Relaxed surfaces of AlAsSe3 (Cmc21)

Miller indices refer to the conventional cell with roughly a = 3.7 Å, b = 18.9 Å, c = 6.4 Å. A slab's termination, or an adsorbate's site, needn't be the most stable one. Unless it was free, the lattice is the bulk crystal's, which may come from another functional.

A (010) slab (4 Al, 4 As and 12 Se atoms), relaxed in r2SCAN+rVV10:
20
Lattice="3.6831 0 0 0 6.3931 0 0 0 29.9954" pbc="T T F"
Se 0 1.148 6.969
Se 1.842 4.17 7.172
As 1.842 0.016 8.257
Al 0 3.195 8.602
Se 1.842 2.19 10.125
Se 0 5.385 10.282
Al 1.842 0.002 11.801
As 0 3.221 12.152
Se 0 0.976 13.232
Se 1.842 4.35 13.443
Se 1.842 1.153 16.553
Se 0 4.172 16.763
As 0 0.025 17.844
Al 1.842 3.199 18.194
Se 0 2.188 19.713
Se 1.842 5.386 19.87
Al 0 6.391 21.393
As 1.842 3.212 21.738
Se 1.842 0.974 22.824
Se 0 4.345 23.026
